Relaxed structures: amorphous Co60P20Zr15B5

A learned potential made each cell by melting and quenching, and DFT then relaxed it at 0 K.

A cell of the glass, with its volume free (B5Co59P20Zr15), relaxed in r2SCAN:
99
Lattice="10.6717 0 0 0 10.6717 0 0 0 10.6717" pbc="T T T"
P 6.97 1.72 0.133
Co 0.14 8.556 0.141
Zr 5.849 4.271 0.251
Co 7.917 6.334 0.287
P 3.905 6.947 0.366
P 7.021 8.248 0.669
Co 10.466 1.29 0.787
Co 1.702 6.385 0.761
Co 2.554 8.642 0.78
Co 3.204 0.462 0.863
P 1.267 10.297 1.103
Co 1.527 3.957 1.365
P 8.561 4.666 1.429
Co 10.049 6.39 1.541
Zr 8.096 10.399 1.529
Co 5.619 6.766 1.576
Co 3.501 2.67 1.704
Co 3.622 5.09 1.651
Zr 4.881 9.328 1.687
Co 5.521 1.358 1.905
Co 7.725 2.707 1.877
Co 10.114 3.456 2.23
Co 1.016 8 2.519
Co 10.429 10.145 2.535
Co 6.897 5.199 2.607
B 3.853 0.691 2.849
P 9.387 1.533 2.797
Co 5.254 3.574 2.834
Co 3.273 7.3 2.831
Co 7.633 7.726 2.822
Zr 1.486 1.531 3.042
Co 1.192 5.669 3.026
Co 2.596 9.749 3.14
P 9.685 8.12 3.247
Co 4.712 5.699 3.686
B 0.622 3.764 3.751
Co 2.733 4.039 3.811
Co 5.445 7.975 3.907
P 7.029 9.672 3.878
Zr 6.923 1.848 4.208
Zr 9.106 5.178 4.157
Co 4.983 10.39 4.222
Co 3.96 2 4.384
Co 9.036 0.15 4.464
B 2.094 8.201 4.464
P 6.819 6.531 4.645
Co 0.456 9.475 4.649
Co 9.817 2.621 4.724
B 4.519 3.869 4.78
Co 6.477 4.398 4.817
Co 0.325 7.081 4.811
Co 2.65 6.231 4.995
Co 1.434 2.533 5.323
Co 0.784 4.78 5.435
Co 3.895 8.368 5.426
Zr 2.593 10.615 5.742
Zr 8.657 8.222 5.81
Co 7.023 10.405 6.009
P 5.062 0.857 6.133
P 8.633 1.344 6.326
Co 5.358 2.973 6.345
Co 7.742 3.322 6.348
Zr 4.879 5.717 6.431
Co 0.091 0.959 6.509
Co 3.06 3.649 6.483
Co 6.188 7.963 6.469
Co 7.691 5.796 6.605
P 9.952 6.105 6.634
Co 1.761 8.129 6.593
P 0.156 9.5 6.793
P 1.729 1.939 7.541
Zr 9.96 3.586 7.522
Zr 1.779 5.743 7.616
P 3.702 7.871 7.59
Co 4.998 9.812 7.567
Co 9.088 10.342 7.847
Co 3.84 1.503 7.929
P 7.171 9.355 7.979
Zr 6.701 1.587 8.231
P 7.15 4.327 8.281
Co 10.471 7.748 8.291
Co 4.817 3.876 8.501
Co 8.839 5.996 8.69
Zr 6.251 7.08 8.933
Zr 1.656 10.151 8.931
Co 10.649 1.563 8.996
Co 3.884 5.947 9.1
Co 1.888 7.549 9.376
P 4.238 0.045 9.517
Co 4.073 8.589 9.567
Zr 2.548 3.246 9.716
Co 8.49 8.639 9.735
Co 0.235 5.367 9.872
Co 8.452 3.759 10.05
Co 6.309 10.009 9.993
P 9.79 10.413 9.986
B 9.699 7.047 10.176
Co 4.791 1.944 10.299
P 10.589 3.23 10.396

A cell of the glass, with its volume free (B5Co61P20Zr15), relaxed in r2SCAN:
101
Lattice="10.7233 0 0 0 10.7233 0 0 0 10.7233" pbc="T T T"
Co 6.25 5.42 0.019
Zr 1.479 3.778 0.111
P 0.741 6.282 0.111
Co 10.7 10.225 0.134
Co 9.383 3.102 0.176
Co 8.408 8.841 0.472
Co 2.848 6.365 0.653
P 4.338 4.808 0.787
Zr 6.676 3.102 0.875
Zr 9.121 5.697 0.987
P 7.053 7.191 1.044
Zr 4.565 0.543 1.166
Co 8.213 0.699 1.213
Co 10.708 7.99 1.336
Co 3.585 2.907 1.442
Co 3.796 8.689 1.351
Co 0.021 1.544 1.642
Co 5.066 6.657 1.881
Co 1.572 10.019 1.876
P 2.146 1.421 2.038
P 10.452 3.746 2.212
Co 0.864 5.668 2.303
Zr 6.485 9.311 2.511
Co 7.012 5.563 2.656
Co 8.564 7.615 2.673
Co 2.097 7.798 2.661
Co 8.672 2.609 2.85
Co 4.981 4.044 2.942
Zr 9.8 9.916 2.918
Co 6.275 1.709 2.971
Co 3.181 5.684 3.066
B 7.933 0.762 3.228
Co 1.743 3.398 3.21
B 4.125 7.73 3.214
P 10.672 7.338 3.432
Co 3.44 9.763 3.513
Co 3.708 1.846 3.584
P 6.968 3.713 3.809
P 5.091 0.269 4.067
Zr 9.165 5.248 4.177
P 7.351 7.291 4.41
Zr 1.411 0.836 4.546
Co 10.511 3.031 4.485
P 3.47 3.922 4.602
Co 1.097 8.852 4.636
Co 9.258 0.993 4.791
Zr 5.211 6.015 4.963
Co 3.363 7.992 5.042
Co 5.428 2.769 5.126
Co 9.331 7.992 5.058
Co 5.842 8.965 5.099
Co 6.887 0.635 5.171
Zr 1.679 5.903 5.214
Co 8.152 3.052 5.635
P 7.986 9.615 5.721
Co 4.107 0.034 6.024
Co 1.734 3.31 6.032
P 2.243 9.682 6.384
Co 10.335 4.652 6.488
B 4.661 8.335 6.508
Co 10.431 2.094 6.575
Zr 10.408 9.99 6.745
Co 3.979 4.176 6.823
P 10.312 6.958 6.758
P 3.921 2.01 6.935
Co 8.443 0.947 7.138
Co 1.891 1.002 7.135
Zr 8.01 5.693 7.129
Co 6.352 2.141 7.168
Co 3.778 6.647 7.172
Co 1.546 7.783 7.18
Co 6.125 7.555 7.537
Co 8.452 8.307 7.453
Zr 6.226 10.174 7.72
Co 1.776 5.234 7.884
P 5.482 5.543 7.866
Co 8.831 3.24 7.984
Co 3.631 8.958 8.097
P 0.394 3.519 8.243
Co 2.458 2.869 8.45
Co 3.913 0.646 8.714
Co 6.183 3.739 8.803
Co 1.404 10.052 8.8
P 2.627 7.019 8.995
Co 0.136 1.461 9.062
Co 10.129 5.198 9.229
B 7.57 8.756 9.229
Co 8.954 10.356 9.181
Co 3.919 5.112 9.305
Zr 10.203 7.976 9.296
P 5.791 1.508 9.549
Co 7.94 1.698 9.45
Co 7.84 6.826 9.466
P 8.041 4.482 9.654
Co 4.15 2.856 10.006
Zr 5.184 7.866 9.984
P 3.252 9.839 10.182
Co 6.735 10.347 10.361
Co 2.125 1.14 10.499
B 9.616 1.165 10.594
Co 1.796 8.322 10.587

A cell of the glass, with its volume free (B5Co59P20Zr15), relaxed in r2SCAN:
99
Lattice="10.6901 0 0 0 10.6901 0 0 0 10.6901" pbc="T T T"
Co 0.266 8.735 0.018
Co 4.238 8.791 0.116
Co 6.598 9.026 0.362
P 4.91 0.09 0.48
Co 8.087 4.263 0.518
Zr 5.652 6.286 0.521
Zr 9.393 6.511 0.511
Co 3.191 1.448 0.767
Co 1.241 5.124 0.858
Co 0.822 2.21 1.003
Co 8.854 8.979 0.968
B 7.171 2.513 1.099
Co 3.09 6.749 1.244
P 10.211 3.944 1.351
Zr 2.225 9.801 1.496
Co 9.001 2.105 1.576
Zr 3.395 3.842 1.626
Co 5.534 1.726 1.728
Co 6.172 4.125 1.999
Co 0.781 7.389 2.062
P 4.61 8.148 2.201
Zr 7.416 0.04 2.382
Co 6.839 7.872 2.373
Co 10.446 0.034 2.479
P 7.39 5.813 2.678
P 1.713 1.65 2.821
Co 8.797 4.226 2.948
Co 0.912 3.697 3.028
P 1.919 5.71 2.992
Co 3.752 1.179 3.134
Co 9.143 8.408 3.102
P 5.016 3.027 3.472
Co 7.321 2.509 3.587
P 0.499 8.895 3.603
P 9.325 1.509 3.723
Co 2.88 8.037 3.653
Zr 4.742 5.968 3.822
Co 1.92 10.538 4.022
Zr 10.093 6.15 4.126
Co 5.442 8.83 4.2
Co 5.72 0.988 4.374
P 7.575 9.137 4.435
Co 7.441 6.971 4.603
P 3.902 10.222 4.663
Co 10.12 3.257 4.841
Co 1.408 4.837 5.134
Zr 2.919 2.626 5.169
Co 8.005 0.418 5.35
Co 5.525 3.727 5.378
Co 8.082 4.434 5.358
Co 1.411 8.692 5.537
P 2.383 6.683 5.615
Co 9.482 8.568 5.618
Zr 0.157 0.528 5.656
P 7.03 2.305 5.832
P 6.346 5.831 6.042
Co 5.385 10.469 6.297
P 0.668 3.04 6.647
Co 4.244 5.392 6.586
Co 0.238 6.834 6.602
Zr 4.239 8.113 6.648
Co 2.711 10.398 6.628
Co 8.529 6.492 6.768
Co 9.988 4.714 6.883
Co 8.89 2.435 6.984
Zr 7.23 8.81 7.07
B 0.209 9.04 7.057
Co 4.316 3.095 7.439
Co 6.784 3.937 7.473
Co 9.277 10.295 7.488
P 4.299 0.936 7.692
Co 6.753 1.271 7.704
Co 2.14 1.877 7.757
Zr 2.059 5.086 7.839
Co 1.922 8.013 7.766
Co 6.118 6.326 8.134
Co 10.475 1.475 8.288
B 10.445 6.107 8.534
Co 9.863 8.067 8.539
Co 0.976 10.176 8.563
B 8.405 0.914 8.693
Co 8.548 5.462 8.851
Co 5.586 10.243 9.012
Co 4.524 4.76 9.099
Co 3.678 6.943 9.207
P 5.7 8.106 9.187
Co 3.215 0.015 9.379
Co 8.057 2.761 9.388
Zr 10.569 3.787 9.462
P 6.7 4.603 9.543
Co 8.161 9.477 9.457
Co 2.672 3.44 9.847
P 2.292 8.668 9.766
P 1.638 1.478 9.857
Zr 5.233 2.385 9.851
Co 1.206 6.702 9.881
B 2.903 5.422 10.32
Co 7.215 0.803 10.54
Zr 9.935 0.435 10.574

A cell of the glass, with its volume free (B5Co61P20Zr15), relaxed in r2SCAN:
101
Lattice="10.7347 0 0 0 10.7347 0 0 0 10.7347" pbc="T T T"
Co 2.264 1.471 0
Co 0.614 10.445 0.007
Zr 1.681 7.795 0.07
B 6.654 0.877 0.173
P 9.833 6.873 0.38
Co 8.4 5.286 0.549
Zr 6.409 3.354 0.574
Co 7.783 7.771 0.563
Co 8.749 0.249 0.691
Co 0.041 4.464 0.677
P 6.373 6.193 0.823
Co 4.676 1.126 0.917
P 1.898 3.432 1.02
Co 6.287 9.833 1.043
Co 2.749 10.232 1.349
Co 8.958 2.707 1.377
Co 4.153 6.557 1.394
Co 3.984 4.194 1.549
P 4.345 8.786 1.553
Co 9.761 8.585 1.782
Co 2.024 5.509 2.022
Co 6.867 1.24 2.114
Zr 0.623 1.321 2.213
P 1 9.324 2.26
P 9.004 4.564 2.505
P 3.211 1.208 2.696
Co 5.702 5.087 2.708
Co 2.646 7.976 2.783
Co 7.839 9.503 2.793
P 8.855 0.838 2.877
Co 0.239 3.84 3.008
Co 4.959 2.733 3.108
Zr 0.219 6.719 3.223
Zr 7.698 6.708 3.167
Co 2.525 3.216 3.264
Co 5.327 7.942 3.377
Co 7.469 3.171 3.512
Zr 5.226 10.584 3.485
Co 10.29 10.011 3.76
B 9.162 8.389 3.937
Co 2.214 10.195 3.891
Zr 3.555 5.795 4.045
Co 7.42 0.785 4.537
Co 9.765 1.733 4.668
P 1.009 2.557 4.825
Co 6.05 4.412 4.919
Co 3.393 1.273 5.014
Zr 9.42 4.393 5.043
Co 1.466 4.652 4.975
P 5.707 2.216 5.085
P 5.83 6.813 5.172
Co 1.126 8.205 5.208
B 9.971 8.961 5.4
Zr 3.766 8.73 5.505
Co 3.759 3.596 5.572
Co 9.434 7.11 5.642
Zr 7.325 9.037 5.571
B 0.51 6.252 5.71
Zr 0.896 0.083 6.079
P 8.906 0.476 6.196
Co 7.656 2.55 6.165
Co 5.667 0.537 6.448
Co 4.62 5.587 6.549
Co 7.292 5.687 6.507
Co 2.377 6.401 6.504
Co 1.905 2.626 6.867
Co 3.366 0.447 7.204
Co 0.689 4.736 7.22
Co 9.437 9.264 7.242
P 9.355 5.498 7.35
Co 5.677 7.734 7.254
Co 0.228 7.345 7.667
Zr 9.788 2.697 7.823
Zr 5.567 3.243 7.817
Co 2.48 8.545 7.929
P 4.774 9.653 7.863
P 7.349 1.226 7.981
Co 3.163 4.324 8.079
Co 6.936 9.828 8.108
P 5.932 5.878 8.349
Co 1.178 0.91 8.63
P 3.14 1.999 8.642
Co 3.694 6.613 8.558
Zr 8.132 7.39 8.571
P 0.57 9.484 8.598
P 1.61 5.989 8.727
Co 7.753 4.545 8.794
Co 9.346 0.215 8.88
Co 5.434 0.962 9.236
Co 1.256 3.455 9.387
Co 10.181 5.347 9.373
Co 3.223 10.271 9.587
Co 7.97 2.057 9.835
Zr 5.249 8.176 9.958
Co 9.793 8.782 10.024
Co 4.961 5.258 10.132
P 7.695 9.56 10.089
B 9.052 3.698 10.188
Co 3.906 3.127 10.251
Co 10.408 1.925 10.371
Co 2.649 5.301 10.48
